Relaxed structures: P63/mmc NiAs(10-11) on I41/a BaWO4(001)

3 cells of NiAs(10-11) on 2 of BaWO4(001), with [01-1-1] along [110]; the film is strained by +4.1% and −4.8% in the plane and +0.8% along its normal. The learned potential PET-MAD placed the film on the substrate, for up to three pairs of terminations. DFT then relaxed up to 6 Å on each side of the interface, with the rest of the substrate held and the rest of the film rigid, and the same atoms of each slab alone.

The interface (30 As, 12 Ba, 30 Ni, 48 O and 12 W atoms), relaxed in r2SCAN+rVV10:
132
Lattice="5.609 5.609 0 -5.609 5.609 0 0 0 44.8" pbc="T T F"
O -1.224 2.014 6.881
O 1.208 3.602 6.881
O -1.224 7.623 6.881
O 1.208 9.211 6.881
Ba -2.804 5.607 7.801
Ba 2.805 5.607 7.801
W -0.004 2.802 7.886
W -0.004 8.411 7.886
O 0.81 1.493 8.82
O -0.814 4.106 8.831
O 0.81 7.102 8.82
O -0.814 9.715 8.831
O -3.533 4.098 9.955
O 2.076 4.098 9.955
O -2.076 7.116 9.957
O 3.533 7.116 9.957
Ba 0.001 0 10.943
W -2.804 2.803 10.945
Ba 0.001 5.609 10.943
W -2.804 8.412 10.945
O 1.509 2.088 11.942
O -1.509 3.521 11.942
O 1.509 7.697 11.942
O -1.509 9.13 11.942
O -4.1 4.892 13.082
O 1.509 4.892 13.082
O -1.509 6.326 13.082
O 4.1 6.326 13.082
Ba 0 2.804 14.082
W -2.804 5.609 14.082
W 2.804 5.609 14.082
Ba 0 8.414 14.082
O -2.088 4.314 15.082
O 3.521 4.314 15.082
O -3.521 6.904 15.082
O 2.088 6.904 15.082
O -0.717 1.295 16.222
O 0.717 4.314 16.222
O -0.717 6.904 16.222
O 0.717 9.923 16.222
W 0 0 17.222
Ba -2.804 2.804 17.222
Ba 2.804 2.804 17.222
W 0 5.609 17.222
O -1.295 4.892 18.222
O 4.314 4.892 18.222
O -4.314 6.326 18.222
O 1.295 6.326 18.222
O -1.295 2.088 19.363
O 1.295 3.521 19.363
O -1.295 7.697 19.363
O 1.295 9.13 19.363
Ba -2.834 5.588 20.334
Ba 2.805 5.635 20.342
W -0.007 2.824 20.371
W -0.007 8.423 20.359
O -0.749 4.123 21.341
O 0.742 1.573 21.409
O 0.722 7.152 21.373
O -0.708 9.716 21.372
O 1.944 4.172 22.381
O -2.148 7.069 22.373
O 3.619 7.122 22.432
O -3.46 4.168 22.573
W 2.588 2.751 23.261
W -2.623 2.846 23.44
Ba -0.045 5.778 23.563
Ba -0.034 11.068 23.666
O 1.282 2.092 24.281
O -1.18 3.464 24.317
O -1.732 8.993 24.319
O 1.738 7.628 24.443
Ni 0.087 2.957 25.826
Ni 1.814 8.685 26.102
Ni -1.64 8.801 26.257
As -3.692 5.163 26.893
As 0.089 5.039 26.988
As 3.822 5.312 26.967
As 1.942 2.557 27.242
As -1.791 2.518 27.268
Ni -1.865 6.564 27.288
Ni 0.113 1.061 27.422
Ni 1.958 6.598 27.418
As 0.059 7.918 27.428
Ni -0.016 10.08 28.399
Ni -1.769 4.528 28.515
Ni 1.911 4.53 28.573
As 0.051 0.857 29.732
Ni 1.884 2.423 29.735
As -1.82 6.574 29.684
Ni -1.801 2.46 29.786
As 1.932 6.561 29.759
As -3.676 4.044 29.939
Ni 0.081 8.121 29.881
As 0.052 3.972 30.011
As 3.782 3.999 29.992
Ni 0.028 6.041 31.158
Ni -3.679 6.061 31.181
Ni 3.791 6.058 31.195
As -1.818 2.506 32.295
As 1.922 2.506 32.295
As 0.052 8.115 32.295
Ni -3.689 4.021 32.493
Ni 0.05 4.021 32.493
Ni 3.79 4.021 32.493
As -1.82 5.536 32.688
As 1.919 5.536 32.688
As 0.05 11.145 32.688
Ni 0.052 1.999 33.778
Ni -1.817 7.608 33.778
Ni 1.922 7.608 33.778
As -3.69 4.03 35.019
As 0.049 4.03 35.019
As 3.789 4.03 35.019
Ni -5.556 5.591 35.132
Ni -1.816 5.591 35.132
Ni 1.923 5.591 35.132
As -3.688 7.118 35.261
As 0.051 7.118 35.261
As 3.791 7.118 35.261
Ni -1.819 3.557 36.48
Ni 1.92 3.557 36.48
Ni 0.051 9.166 36.48
As 0.042 0.047 37.617
As -1.827 5.656 37.617
As 1.912 5.656 37.617
Ni -3.698 7.001 37.555
Ni 0.041 7.001 37.555
Ni 3.78 7.001 37.555
As 0.047 2.843 37.959
As -1.823 8.452 37.959
As 1.916 8.452 37.959

The strained slab of P63/mmc NiAs(10-11) alone (30 As and 30 Ni atoms), relaxed in r2SCAN+rVV10:
60
Lattice="5.609 5.609 0 -5.609 5.609 0 0 0 25.6" pbc="T T F"
Ni 0.054 3.179 6.944
Ni -1.816 8.788 6.944
Ni 1.924 8.788 6.944
As -3.685 5.28 7.585
As 0.054 5.28 7.585
As 3.793 5.28 7.585
As -1.816 2.466 7.965
As 1.924 2.466 7.965
As 0.054 8.075 7.965
Ni 0.054 1.025 8.069
Ni -1.816 6.634 8.069
Ni 1.924 6.634 8.069
Ni -1.815 4.541 9.183
Ni 1.924 4.541 9.183
Ni 0.054 10.15 9.183
As 0.054 0.954 10.413
As -1.815 6.563 10.413
As 1.924 6.563 10.413
Ni -1.815 2.499 10.478
Ni 1.924 2.499 10.478
Ni 0.055 8.108 10.478
As -3.685 4.048 10.644
As 0.054 4.048 10.644
As 3.794 4.048 10.644
Ni -3.686 6.097 11.853
Ni 0.054 6.097 11.853
Ni 3.793 6.097 11.853
As -1.813 2.553 12.965
As 1.926 2.553 12.965
As 0.056 8.162 12.965
Ni -3.685 4.067 13.163
Ni 0.055 4.067 13.163
Ni 3.794 4.067 13.163
As -5.555 5.582 13.358
As -1.816 5.582 13.358
As 1.924 5.582 13.358
Ni 0.057 2.046 14.448
Ni -1.813 7.655 14.448
Ni 1.926 7.655 14.448
As -3.686 4.076 15.689
As 0.054 4.076 15.689
As 3.793 4.076 15.689
Ni -5.551 5.637 15.802
Ni -1.812 5.638 15.802
Ni 1.927 5.638 15.802
As -3.684 7.165 15.931
As 0.056 7.165 15.931
As 3.795 7.165 15.931
Ni -1.815 3.604 17.15
Ni 1.925 3.604 17.15
Ni 0.055 9.213 17.15
Ni -3.694 7.048 18.225
Ni 0.045 7.048 18.225
Ni 3.785 7.048 18.225
As 0.047 0.093 18.287
As -1.823 5.702 18.287
As 1.916 5.702 18.287
As 0.051 2.89 18.629
As -1.818 8.499 18.629
As 1.921 8.499 18.629

The interface (30 As, 12 Ba, 30 Ni, 48 O and 12 W atoms), relaxed in r2SCAN+rVV10:
132
Lattice="5.609 5.609 0 -5.609 5.609 0 0 0 44.8" pbc="T T F"
O -1.224 2.014 6.623
O 1.208 3.602 6.622
O -1.224 7.623 6.623
O 1.208 9.211 6.622
Ba -2.804 5.607 7.543
Ba 2.805 5.607 7.543
W -0.004 2.802 7.627
W -0.004 8.411 7.627
O 0.81 1.493 8.562
O -0.814 4.106 8.573
O 0.81 7.102 8.562
O -0.814 9.715 8.573
O -3.533 4.098 9.697
O 2.076 4.098 9.697
O -2.076 7.116 9.698
O 3.533 7.116 9.698
Ba 0.001 0 10.684
W -2.804 2.803 10.686
Ba 0.001 5.609 10.684
W -2.804 8.412 10.686
O 1.509 2.088 11.684
O -1.509 3.521 11.684
O 1.509 7.697 11.684
O -1.509 9.13 11.684
O -4.1 4.892 12.824
O 1.509 4.892 12.824
O -1.509 6.326 12.824
O 4.1 6.326 12.824
Ba 0 2.804 13.824
W -2.804 5.609 13.824
W 2.804 5.609 13.824
Ba 0 8.414 13.824
O -2.088 4.314 14.824
O 3.521 4.314 14.824
O -3.521 6.904 14.824
O 2.088 6.904 14.824
O -0.717 1.295 15.964
O 0.717 4.314 15.964
O -0.717 6.904 15.964
O 0.717 9.923 15.964
W 0 0 16.964
Ba -2.804 2.804 16.964
Ba 2.804 2.804 16.964
W 0 5.609 16.964
O -1.295 4.892 17.964
O 4.314 4.892 17.964
O -4.314 6.326 17.964
O 1.295 6.326 17.964
O -1.295 2.088 19.104
O 1.295 3.521 19.104
O -1.295 7.697 19.104
O 1.295 9.13 19.104
W 0.007 2.798 20.104
Ba -2.817 5.567 20.098
Ba 2.834 5.627 20.079
W 0.004 8.403 20.106
O 0.72 1.495 21.096
O -0.74 4.071 21.11
O 0.764 7.122 21.092
O -0.711 9.695 21.11
O 2.047 4.116 22.095
O -1.949 7.072 22.086
O -3.612 4.064 22.296
O 3.566 7.073 22.277
W -2.754 8.396 23.008
W -2.743 2.807 23.238
Ba 0.087 5.614 23.21
Ba 0.007 11.21 23.328
O 1.603 2.05 24.002
O -1.439 3.601 24.115
O -1.529 9.109 24.057
O 1.751 7.684 24.433
As -3.756 6.09 26.547
As 3.795 6.067 26.504
As -0.088 6.009 26.584
Ni 1.829 7.571 26.673
As 1.858 3.344 26.842
As -1.881 3.309 26.947
As -0.053 8.938 26.915
Ni -0.01 1.984 27.033
Ni -1.889 7.577 27.015
Ni -1.914 5.388 28.017
Ni 1.877 5.459 27.956
Ni -0.022 11.003 28.002
As 1.862 7.555 29.055
As -0.016 1.784 29.309
Ni 1.838 3.348 29.285
As -1.891 7.413 29.296
Ni -1.825 3.372 29.384
Ni -0.059 8.979 29.361
As -3.763 4.919 29.48
As 0.017 4.935 29.455
As 3.693 4.917 29.467
Ni 0.046 6.942 30.681
Ni 3.659 6.937 30.686
Ni -3.755 6.955 30.734
As -1.885 3.404 31.813
As 1.855 3.404 31.813
As -0.015 9.013 31.813
Ni -3.756 4.919 32.011
Ni -0.016 4.919 32.011
Ni 3.723 4.919 32.011
As -0.017 0.825 32.206
As -1.887 6.434 32.206
As 1.853 6.434 32.206
Ni -0.016 2.897 33.342
Ni -1.886 8.507 33.342
Ni 1.854 8.507 33.342
As -3.753 4.973 34.48
As -0.014 4.973 34.48
As 3.725 4.973 34.48
Ni -0.013 0.885 34.689
Ni -1.882 6.494 34.689
Ni 1.857 6.494 34.689
As -1.885 2.416 34.774
As 1.855 2.416 34.774
As -0.015 8.025 34.774
Ni -1.883 4.445 35.958
Ni 1.856 4.445 35.958
Ni -0.014 10.054 35.958
Ni -1.889 2.363 37.116
Ni 1.85 2.363 37.116
Ni -0.019 7.972 37.116
As -0.018 0.899 37.173
As -1.888 6.508 37.173
As 1.851 6.508 37.173
As -0.018 3.713 37.567
As -1.888 9.322 37.567
As 1.852 9.322 37.567
Ni -3.757 5.806 38.219
Ni -0.018 5.806 38.219
Ni 3.721 5.806 38.219

The strained slab of P63/mmc NiAs(10-11) alone (30 As and 30 Ni atoms), relaxed in r2SCAN+rVV10:
60
Lattice="5.609 5.609 0 -5.609 5.609 0 0 0 25.6" pbc="T T F"
As -3.728 6.137 6.933
As 0.011 6.138 6.933
As 3.75 6.138 6.933
As -1.859 3.341 7.259
As 1.881 3.34 7.26
As 0.011 8.95 7.259
Ni 0.011 1.985 7.402
Ni -1.859 7.594 7.401
Ni 1.881 7.595 7.402
Ni -1.858 5.412 8.395
Ni 1.881 5.412 8.394
Ni 0.011 11.021 8.395
As 0.012 1.821 9.685
Ni -1.858 3.372 9.746
Ni 1.881 3.373 9.747
As -1.858 7.431 9.685
As 1.881 7.43 9.685
Ni 0.013 8.982 9.746
As -3.728 4.928 9.873
As 0.012 4.928 9.873
As 3.751 4.928 9.873
Ni -3.728 6.953 11.135
Ni 0.011 6.953 11.135
Ni 3.751 6.953 11.135
As -1.856 3.408 12.236
As 1.883 3.408 12.236
As 0.013 9.017 12.236
Ni -3.727 4.923 12.434
Ni 0.012 4.923 12.434
Ni 3.751 4.923 12.434
As 0.011 0.829 12.629
As -1.858 6.438 12.629
As 1.881 6.438 12.629
Ni 0.012 2.901 13.765
Ni -1.857 8.51 13.765
Ni 1.882 8.51 13.765
As -3.725 4.977 14.903
As 0.014 4.977 14.903
As 3.753 4.977 14.903
Ni 0.016 0.889 15.112
Ni -1.854 6.498 15.112
Ni 1.885 6.498 15.112
As -1.857 2.42 15.197
As 1.883 2.42 15.197
As 0.013 8.029 15.197
Ni -1.855 4.449 16.381
Ni 1.884 4.449 16.381
Ni 0.015 10.058 16.381
Ni -1.861 2.367 17.538
Ni 1.879 2.367 17.538
Ni 0.009 7.976 17.538
As 0.01 0.903 17.596
As -1.86 6.512 17.596
As 1.88 6.512 17.596
As 0.01 3.717 17.989
As -1.859 9.326 17.989
As 1.88 9.326 17.989
Ni -3.729 5.81 18.642
Ni 0.01 5.81 18.642
Ni 3.75 5.81 18.642
